Relaxed surfaces of Pr2Sm3Sn4 (P21/c)

Miller indices refer to the conventional cell with roughly a = 8.5 Å, b = 8.5 Å, c = 8.2 Å, beta = 110.1°. A slab's termination, or an adsorbate's site, needn't be the most stable one. Unless it was free, the lattice is the bulk crystal's, which may come from another functional.

A (100) slab (8 Pr, 12 Sm and 16 Sn atoms), relaxed in r2SCAN:
36
Lattice="8.2123 0 0 0 8.4569 0 0 0 30.1067" pbc="T T F"
Sn 1.014 4.292 7.913
Sn 5.12 8.393 7.913
Pr 2.446 1.512 8.817
Pr 6.552 2.716 8.817
Sm 3.642 5.755 8.915
Sm 7.748 6.93 8.915
Sn 8.171 1.053 11.028
Sn 4.064 3.175 11.028
Sm 5.123 0.003 11.1
Sm 1.017 4.225 11.1
Sn 6.144 5.353 11.12
Sn 2.038 7.332 11.12
Sm 2.404 1.4 13.139
Sm 6.51 2.828 13.139
Pr 3.639 5.768 13.497
Pr 7.745 6.918 13.497
Sn 5.204 0.325 14.397
Sn 1.098 3.904 14.397
Sn 5.977 4.553 15.709
Sn 1.871 8.132 15.709
Pr 7.543 1.539 16.61
Pr 3.436 2.689 16.61
Sm 0.565 5.629 16.968
Sm 4.672 7.057 16.968
Sn 5.037 1.125 18.987
Sn 0.931 3.104 18.987
Sm 6.058 4.232 19.006
Sm 1.952 8.453 19.006
Sn 3.011 5.282 19.078
Sn 7.117 7.404 19.078
Sm 7.54 1.527 21.192
Sm 3.433 2.701 21.192
Pr 0.523 5.741 21.29
Pr 4.629 6.945 21.29
Sn 1.955 0.064 22.193
Sn 6.061 4.164 22.193

A (001) slab (16 Pr, 24 Sm and 32 Sn atoms), relaxed in r2SCAN:
72
Lattice="8.4569 0 0 0 17.0752 0 0 0 30.8512" pbc="T T F"
Sm 0.297 17.023 7.916
Pr 5.745 3.284 8.596
Sn 3.53 9.556 8.639
Pr 5.823 11.854 8.594
Sn 3.172 0.791 8.668
Sn 8.045 14.203 9.003
Sn 7.968 5.484 9.131
Sm 5.719 7.474 9.64
Sm 1.507 11.789 9.592
Sm 1.473 3.212 9.734
Sm 5.537 15.964 9.663
Sn 7.396 1.317 10.415
Sn 7.45 9.955 10.517
Sn 3.92 4.936 10.587
Sn 3.955 13.385 10.634
Pr 1.568 7.536 10.696
Pr 1.575 15.976 11.064
Sm 4.246 1.679 11.576
Sm 4.226 10.156 11.595
Pr 6.995 4.453 12.155
Pr 6.983 13.026 12.151
Sn 1.12 10.47 12.55
Sn 1.191 1.925 12.674
Sn 4.553 7.02 12.717
Sn 4.564 15.553 12.755
Sm 7.045 0.207 13.509
Sm 2.764 4.505 13.539
Sm 7.032 8.708 13.489
Sm 2.771 13.008 13.542
Sn 0.3 6.186 14.322
Sn 0.319 14.717 14.288
Sn 5.363 2.748 14.377
Sn 5.371 11.271 14.365
Pr 2.722 0.192 14.918
Pr 2.716 8.736 14.868
Sm 0.004 3.003 15.436
Sm 8.453 11.53 15.415
Pr 5.735 14.341 15.933
Pr 5.741 5.797 15.983
Sn 3.086 3.262 16.486
Sn 8.157 8.347 16.529
Sn 3.094 11.785 16.474
Sn 8.138 16.891 16.563
Sm 5.686 1.525 17.309
Sm 5.692 10.028 17.312
Sm 1.412 14.326 17.343
Sm 1.425 5.825 17.362
Sn 3.904 7.513 18.134
Sn 3.892 16.055 18.096
Sn 7.265 12.608 18.177
Sn 7.337 4.063 18.302
Pr 1.474 1.507 18.701
Pr 1.462 10.08 18.696
Sm 4.231 4.377 19.257
Sm 4.211 12.854 19.276
Pr 6.882 15.632 19.787
Sn 4.502 1.148 20.217
Pr 6.889 6.997 20.155
Sn 1.007 4.578 20.334
Sn 4.537 9.597 20.264
Sn 1.061 13.216 20.436
Sm 6.984 11.321 21.117
Sm 2.738 7.059 21.212
Sm 2.92 15.644 21.188
Sm 6.95 2.744 21.259
Sn 0.488 9.049 21.72
Sn 0.412 0.33 21.848
Sn 4.926 4.977 22.212
Sn 5.285 13.742 22.184
Pr 2.634 2.679 22.257
Pr 2.712 11.249 22.255
Sm 8.16 14.585 22.936

A (30-2) slab (16 Pr, 24 Sm and 32 Sn atoms), relaxed in r2SCAN:
72
Lattice="8.4569 0 0 0 24.3191 0 0 0 24.8916" pbc="T T F"
Sn 5.646 0.882 7.759
Sn 7.04 13.041 7.759
Sm 7.238 9.85 7.864
Sm 5.447 22.009 7.864
Sm 0.009 0.03 8.415
Sm 4.219 12.189 8.415
Sn 8.305 6.956 8.61
Pr 2.735 8.353 8.613
Sn 4.381 19.116 8.61
Pr 1.493 20.513 8.613
Pr 6.72 3.697 8.695
Sn 3.736 5.161 8.664
Pr 5.965 15.856 8.695
Sn 0.492 17.321 8.664
Sm 3.014 2.187 8.996
Sm 1.214 14.346 8.996
Sn 1.239 11.226 9.102
Sn 2.99 23.386 9.102
Sn 5.358 9.949 10.34
Sn 7.327 22.108 10.34
Sm 5.792 6.764 10.447
Sm 6.894 18.924 10.447
Sn 0.345 2.239 10.688
Sn 3.884 14.398 10.688
Pr 1.454 5.46 11.076
Sm 0.065 9.066 11.12
Pr 2.774 17.62 11.076
Sm 4.164 21.226 11.12
Pr 5.8 0.451 11.188
Pr 6.885 12.61 11.188
Sn 4.54 3.749 11.256
Sn 8.146 15.908 11.256
Sn 3.154 8.203 11.788
Sm 2.901 11.496 11.807
Sn 1.074 20.362 11.788
Sm 1.328 23.655 11.807
Sm 7.129 3.501 13.085
Sn 7.383 6.794 13.103
Sm 5.556 15.661 13.085
Sn 5.302 18.954 13.103
Sn 0.311 11.248 13.635
Sn 3.917 23.408 13.635
Pr 2.657 2.387 13.704
Pr 1.571 14.546 13.704
Sm 4.293 5.931 13.772
Pr 5.682 9.537 13.815
Sm 8.392 18.09 13.772
Pr 7.003 21.696 13.815
Sn 8.112 0.599 14.204
Sn 4.573 12.758 14.204
Sm 1.563 8.233 14.445
Sm 2.665 20.392 14.445
Sn 1.13 5.048 14.552
Sn 3.099 17.208 14.552
Sn 5.467 3.771 15.79
Sn 7.218 15.93 15.79
Sm 5.443 0.651 15.895
Sm 7.243 12.81 15.895
Sn 7.965 9.836 16.228
Pr 2.492 11.3 16.197
Sn 4.721 21.995 16.228
Pr 1.737 23.46 16.197
Pr 6.964 6.644 16.279
Sn 4.076 8.041 16.281
Pr 5.722 18.803 16.279
Sn 0.152 20.201 16.281
Sm 8.448 2.808 16.476
Sm 4.238 14.967 16.476
Sm 3.01 5.147 17.028
Sm 1.219 17.307 17.028
Sn 2.811 1.956 17.132
Sn 1.417 14.115 17.132

A (11-3) slab (16 Pr, 24 Sm and 32 Sn atoms), relaxed in r2SCAN:
72
Lattice="12.0171 0 0 -4.0501 17.6564 0 0 0 24.6395" pbc="T T F"
Sn 2.047 2.281 7.85
Sm 6.785 9.014 7.977
Sn 3.953 7.849 8.175
Pr 9.771 5.734 8.316
Sm 1.066 8.957 8.335
Pr -2.345 12.106 8.346
Sn 6.542 16.482 8.329
Sn 7.996 3.032 8.417
Sm 5.991 5.481 8.384
Sm 3.862 14.229 8.358
Sn 1.331 12.018 8.516
Sn 1.311 16.508 8.458
Sm 10.991 1.956 8.607
Sm 5.014 1.941 8.811
Sn 6.375 11.882 8.772
Pr -2.08 16.68 8.849
Sn 9.932 9.052 9.018
Pr 2.03 5.35 9.152
Pr 3.922 17.563 10.284
Sn 7.82 7.245 10.439
Pr 3.703 11.07 10.532
Sm 0.85 14.29 10.611
Sm 6.862 14.289 10.563
Sn -0.579 4.281 10.726
Sm 1.935 2.047 10.948
Sn 4.427 4.243 10.974
Sn 7.526 17.461 10.965
Sm -0.117 10.833 11.134
Sn -2.109 13.556 11.07
Sn 0.307 17.4 11.156
Sm 4.813 7.434 11.329
Sn 1.798 8.195 11.341
Pr 7.916 4.149 11.505
Pr 7.941 10.642 11.545
Sn 3.892 14.554 11.521
Sm -1.13 7.292 11.588
Sm 10.904 2.131 13.051
Pr 1.857 5.273 13.134
Sn 1.831 12.525 13.118
Pr -2.218 16.436 13.094
Sn 7.975 1.227 13.299
Sm 4.96 1.988 13.311
Sn 5.416 9.678 13.483
Sm 5.84 16.245 13.505
Sn 7.832 13.522 13.57
Sn 5.346 5.18 13.665
Sm 7.838 7.376 13.692
Sn -1.803 9.617 13.674
Sn 10.352 5.141 13.913
Sm 4.873 12.789 14.029
Sm -1.139 12.789 14.076
Pr 2.02 16.008 14.107
Sn 1.953 2.177 14.2
Pr 1.802 9.516 14.355
Pr 7.744 4.072 15.488
Sn 11.858 0.37 15.621
Sm 4.759 7.481 15.828
Pr 7.803 10.399 15.79
Sn -0.652 15.197 15.867
Sm -1.217 7.466 16.033
Sn 4.392 15.061 16.124
Sn 1.777 6.391 16.223
Sn 4.412 10.57 16.181
Sm 8.707 0.465 16.305
Pr 0.002 3.689 16.323
Sm 3.782 3.941 16.256
Sn -0.819 10.597 16.31
Sm 1.861 12.849 16.281
Pr 8.069 14.973 16.293
Sn 5.82 1.573 16.464
Sm 2.989 0.408 16.663
Sn 7.726 7.141 16.79
